Relaxed structures from a DFT study of CH3CH(CH3)O adsorbed on Rh(111)

They can include metastable forms and reference structures, such as a clean host or a free molecule. Learned potentials proposed many of the starting structures, and made any amorphous part.

A slab (C3H7ORh64), relaxed in rev-vdW-DF2 with the first 32 atoms held:
75
Lattice="10.7803 0 0 -5.3901 9.336 0 0 0 25" pbc="T T F"
Rh 0 1.556 6
Rh 2.695 1.556 6
Rh 5.39 1.556 6
Rh 8.085 1.556 6
Rh -1.347 3.89 6
Rh 1.347 3.89 6
Rh 4.043 3.89 6
Rh 6.738 3.89 6
Rh -2.695 6.224 6
Rh 0 6.224 6
Rh 2.695 6.224 6
Rh 5.39 6.224 6
Rh -4.043 8.558 6
Rh -1.348 8.558 6
Rh 1.348 8.558 6
Rh 4.043 8.558 6
Rh 1.347 0.778 8.2
Rh 4.043 0.778 8.2
Rh 6.738 0.778 8.2
Rh 9.433 0.778 8.2
Rh 0 3.112 8.2
Rh 2.695 3.112 8.2
Rh 5.39 3.112 8.2
Rh 8.085 3.112 8.2
Rh -1.347 5.446 8.2
Rh 1.347 5.446 8.2
Rh 4.043 5.446 8.2
Rh 6.738 5.446 8.2
Rh -2.695 7.78 8.2
Rh 0 7.78 8.2
Rh 2.695 7.78 8.2
Rh 5.39 7.78 8.2
Rh 2.691 0.003 10.366
Rh 5.385 0.005 10.366
Rh 8.081 0.026 10.402
Rh 10.775 0.004 10.366
Rh 1.341 2.337 10.366
Rh 4.038 2.335 10.363
Rh 6.734 2.337 10.357
Rh 9.427 2.337 10.355
Rh -0.025 4.659 10.402
Rh 2.691 4.672 10.363
Rh 5.408 4.658 10.4
Rh 8.08 4.67 10.357
Rh -1.354 7.004 10.366
Rh 1.343 7.005 10.361
Rh 4.037 7.003 10.363
Rh 6.734 7.006 10.364
Rh 0.028 1.54 12.528
Rh 5.348 1.543 12.528
Rh 2.688 1.562 12.533
Rh 1.349 3.895 12.533
Rh 4.025 3.895 12.534
Rh -0.002 6.233 12.532
Rh 2.688 6.228 12.532
Rh 5.377 6.236 12.534
Rh -2.705 6.266 12.529
Rh -4.052 8.56 12.533
Rh -1.35 8.559 12.533
Rh 1.339 8.555 12.531
Rh 4.039 8.554 12.534
Rh 8.081 1.523 12.568
Rh -1.322 3.911 12.567
Rh 6.694 3.914 12.571
O 8.07 3.123 13.98
C 8.066 3.111 15.439
H 5.926 2.774 15.502
H -0.549 3.112 15.525
H 6.917 1.286 15.585
H 9.485 1.487 15.58
H 7.984 4.174 15.731
C 6.85 2.337 15.911
C -1.397 2.531 15.918
H 6.791 2.36 17.01
H -1.355 2.55 17.017

A slab (C3H7ORh64), relaxed in rev-vdW-DF2 with the first 32 atoms held:
75
Lattice="10.7803 0 0 -5.3901 9.336 0 0 0 25" pbc="T T F"
Rh 0 1.556 6
Rh 2.695 1.556 6
Rh 5.39 1.556 6
Rh 8.085 1.556 6
Rh -1.347 3.89 6
Rh 1.347 3.89 6
Rh 4.043 3.89 6
Rh 6.738 3.89 6
Rh -2.695 6.224 6
Rh 0 6.224 6
Rh 2.695 6.224 6
Rh 5.39 6.224 6
Rh -4.043 8.558 6
Rh -1.348 8.558 6
Rh 1.348 8.558 6
Rh 4.043 8.558 6
Rh 1.347 0.778 8.2
Rh 4.043 0.778 8.2
Rh 6.738 0.778 8.2
Rh 9.433 0.778 8.2
Rh 0 3.112 8.2
Rh 2.695 3.112 8.2
Rh 5.39 3.112 8.2
Rh 8.085 3.112 8.2
Rh -1.347 5.446 8.2
Rh 1.347 5.446 8.2
Rh 4.043 5.446 8.2
Rh 6.738 5.446 8.2
Rh -2.695 7.78 8.2
Rh 0 7.78 8.2
Rh 2.695 7.78 8.2
Rh 5.39 7.78 8.2
Rh 5.386 0.004 10.363
Rh 10.775 0.002 10.358
Rh 1.341 2.336 10.366
Rh 4.038 2.336 10.361
Rh 6.732 2.335 10.363
Rh 9.429 2.337 10.364
Rh -0.005 4.67 10.366
Rh 2.69 4.673 10.366
Rh 5.386 4.694 10.401
Rh 8.08 4.672 10.365
Rh -1.354 7.004 10.365
Rh 1.343 7.003 10.363
Rh 4.039 7.005 10.357
Rh 6.732 7.005 10.355
Rh -2.721 9.326 10.403
Rh 2.713 9.326 10.4
Rh -0.01 1.598 12.529
Rh 2.693 1.564 12.532
Rh 5.383 1.56 12.532
Rh 8.072 1.567 12.534
Rh -1.357 3.892 12.533
Rh 1.345 3.89 12.533
Rh 4.034 3.887 12.531
Rh 6.734 3.886 12.533
Rh -2.667 6.207 12.528
Rh -0.007 6.23 12.533
Rh 2.652 6.211 12.527
Rh -1.345 8.562 12.534
Rh 1.33 8.563 12.534
Rh 5.385 6.191 12.566
Rh -4.017 8.578 12.568
Rh 3.999 8.582 12.572
O 5.373 7.786 13.981
C 5.366 7.755 15.439
H -3.257 7.587 15.515
H 3.208 7.596 15.5
H 4.066 6.027 15.554
H 6.657 6.022 15.567
H 5.367 8.816 15.748
C 4.091 7.074 15.9
C 6.635 7.069 15.909
H 4.035 7.083 16.998
H 6.683 7.08 17.009

A slab (C3H7ORh64), relaxed in rev-vdW-DF2 with the first 32 atoms held:
75
Lattice="10.7803 0 0 -5.3901 9.336 0 0 0 25" pbc="T T F"
Rh 0 1.556 6
Rh 2.695 1.556 6
Rh 5.39 1.556 6
Rh 8.085 1.556 6
Rh -1.347 3.89 6
Rh 1.347 3.89 6
Rh 4.043 3.89 6
Rh 6.738 3.89 6
Rh -2.695 6.224 6
Rh 0 6.224 6
Rh 2.695 6.224 6
Rh 5.39 6.224 6
Rh -4.043 8.558 6
Rh -1.348 8.558 6
Rh 1.348 8.558 6
Rh 4.043 8.558 6
Rh 1.347 0.778 8.2
Rh 4.043 0.778 8.2
Rh 6.738 0.778 8.2
Rh 9.433 0.778 8.2
Rh 0 3.112 8.2
Rh 2.695 3.112 8.2
Rh 5.39 3.112 8.2
Rh 8.085 3.112 8.2
Rh -1.347 5.446 8.2
Rh 1.347 5.446 8.2
Rh 4.043 5.446 8.2
Rh 6.738 5.446 8.2
Rh -2.695 7.78 8.2
Rh 0 7.78 8.2
Rh 2.695 7.78 8.2
Rh 5.39 7.78 8.2
Rh 2.689 0.003 10.366
Rh 5.385 0.001 10.364
Rh 8.081 0.003 10.357
Rh 10.775 0.003 10.355
Rh 1.323 2.325 10.402
Rh 4.039 2.338 10.363
Rh 6.755 2.324 10.399
Rh 9.428 2.336 10.357
Rh -2.698 4.672 10.363
Rh -0.007 4.67 10.366
Rh 2.69 4.671 10.361
Rh 5.384 4.669 10.363
Rh -1.352 7.005 10.366
Rh 1.343 7.007 10.366
Rh 4.038 7.029 10.403
Rh 6.732 7.006 10.366
Rh 2.696 1.561 12.534
Rh 5.373 1.562 12.534
Rh -1.357 3.933 12.528
Rh 1.345 3.899 12.531
Rh 4.036 3.894 12.532
Rh 6.724 3.902 12.534
Rh -2.704 6.227 12.533
Rh -0.002 6.226 12.533
Rh 2.686 6.222 12.532
Rh 5.387 6.22 12.534
Rh -4.015 8.542 12.528
Rh 1.306 8.546 12.529
Rh -1.354 8.565 12.533
Rh 0.026 1.577 12.568
Rh 8.042 1.582 12.57
Rh 4.037 8.526 12.567
O 9.413 0.787 13.98
C 9.414 0.797 15.439
H 8.543 2.78 15.502
H 5.193 8.31 15.525
H 0.767 0.48 15.593
H -0.451 2.749 15.585
H 8.474 0.293 15.726
C 10.611 0 15.923
C 9.409 2.239 15.911
H 9.358 2.274 17.009
H 5.22 9.285 17.022

A slab (C3H7ORh64), relaxed in rev-vdW-DF2 with the first 32 atoms held:
75
Lattice="10.7803 0 0 -5.3901 9.336 0 0 0 25" pbc="T T F"
Rh 0 1.556 6
Rh 2.695 1.556 6
Rh 5.39 1.556 6
Rh 8.085 1.556 6
Rh -1.347 3.89 6
Rh 1.347 3.89 6
Rh 4.043 3.89 6
Rh 6.738 3.89 6
Rh -2.695 6.224 6
Rh 0 6.224 6
Rh 2.695 6.224 6
Rh 5.39 6.224 6
Rh -4.043 8.558 6
Rh -1.348 8.558 6
Rh 1.348 8.558 6
Rh 4.043 8.558 6
Rh 1.347 0.778 8.2
Rh 4.043 0.778 8.2
Rh 6.738 0.778 8.2
Rh 9.433 0.778 8.2
Rh 0 3.112 8.2
Rh 2.695 3.112 8.2
Rh 5.39 3.112 8.2
Rh 8.085 3.112 8.2
Rh -1.347 5.446 8.2
Rh 1.347 5.446 8.2
Rh 4.043 5.446 8.2
Rh 6.738 5.446 8.2
Rh -2.695 7.78 8.2
Rh 0 7.78 8.2
Rh 2.695 7.78 8.2
Rh 5.39 7.78 8.2
Rh 2.691 0.027 10.403
Rh 5.385 0.004 10.366
Rh 8.081 0.003 10.366
Rh 10.775 0.005 10.366
Rh 1.343 2.337 10.357
Rh 4.037 2.337 10.356
Rh 6.731 2.337 10.366
Rh 9.428 2.335 10.363
Rh 0.017 4.658 10.398
Rh 2.69 4.67 10.357
Rh 5.365 4.658 10.403
Rh 8.081 4.672 10.363
Rh -1.353 7.003 10.363
Rh 1.344 7.006 10.363
Rh 4.036 7.004 10.366
Rh 6.733 7.005 10.361
Rh -0.042 1.543 12.528
Rh 5.418 1.54 12.529
Rh 8.078 1.563 12.533
Rh -1.364 3.896 12.534
Rh 6.739 3.895 12.534
Rh -2.702 6.228 12.532
Rh -0.013 6.236 12.534
Rh 5.388 6.233 12.531
Rh 2.685 6.267 12.528
Rh -4.051 8.555 12.531
Rh -1.351 8.554 12.534
Rh 1.338 8.561 12.533
Rh 4.04 8.559 12.533
Rh 2.689 1.523 12.568
Rh 1.304 3.915 12.571
Rh 4.068 3.911 12.568
O 2.68 3.121 13.98
C 2.658 3.134 15.439
H 1.434 1.347 15.511
H 3.586 5.092 15.51
H 0.516 2.882 15.567
H 1.798 5.113 15.566
H 3.58 2.604 15.739
C 1.432 2.374 15.908
C 2.699 4.577 15.907
H 1.418 2.323 17.007
H 2.735 4.615 17.006

A slab (C3H7ORh64), relaxed in rev-vdW-DF2 with the first 32 atoms held:
75
Lattice="10.7803 0 0 -5.3901 9.336 0 0 0 25" pbc="T T F"
Rh 0 1.556 6
Rh 2.695 1.556 6
Rh 5.39 1.556 6
Rh 8.085 1.556 6
Rh -1.347 3.89 6
Rh 1.347 3.89 6
Rh 4.043 3.89 6
Rh 6.738 3.89 6
Rh -2.695 6.224 6
Rh 0 6.224 6
Rh 2.695 6.224 6
Rh 5.39 6.224 6
Rh -4.043 8.558 6
Rh -1.348 8.558 6
Rh 1.348 8.558 6
Rh 4.043 8.558 6
Rh 1.347 0.778 8.2
Rh 4.043 0.778 8.2
Rh 6.738 0.778 8.2
Rh 9.433 0.778 8.2
Rh 0 3.112 8.2
Rh 2.695 3.112 8.2
Rh 5.39 3.112 8.2
Rh 8.085 3.112 8.2
Rh -1.347 5.446 8.2
Rh 1.347 5.446 8.2
Rh 4.043 5.446 8.2
Rh 6.738 5.446 8.2
Rh -2.695 7.78 8.2
Rh 0 7.78 8.2
Rh 2.695 7.78 8.2
Rh 5.39 7.78 8.2
Rh 5.384 0.003 10.355
Rh 1.344 2.327 10.359
Rh 4.04 2.336 10.362
Rh 6.732 2.335 10.364
Rh 9.427 2.328 10.359
Rh -0.006 4.676 10.364
Rh 2.688 4.672 10.364
Rh 5.385 4.672 10.365
Rh 8.08 4.672 10.362
Rh -1.352 7.011 10.373
Rh 1.343 7.012 10.37
Rh 4.035 7.004 10.366
Rh 6.734 7.003 10.366
Rh -2.681 9.326 10.398
Rh 2.671 9.325 10.397
Rh 5.385 9.333 10.37
Rh -0.007 1.554 12.531
Rh 2.677 1.571 12.53
Rh 5.379 1.615 12.517
Rh 8.087 1.567 12.527
Rh -1.358 3.88 12.527
Rh 1.341 3.879 12.527
Rh 4.03 3.903 12.53
Rh 6.736 3.902 12.531
Rh -2.717 6.217 12.529
Rh -0.005 6.166 12.52
Rh 2.701 6.216 12.53
Rh 5.382 6.231 12.535
Rh -4.046 8.556 12.536
Rh 4.029 8.557 12.537
Rh -1.343 8.578 12.599
Rh 1.326 8.579 12.598
O -0.01 8.598 14.216
H -0.011 6.543 14.649
C -0.01 7.54 15.191
H -2.168 7.543 15.361
H 2.148 7.541 15.36
C -1.284 7.633 16.012
C 1.264 7.632 16.012
H -1.327 8.603 16.531
H 1.308 8.601 16.53
H -1.315 6.827 16.759
H 1.295 6.825 16.759
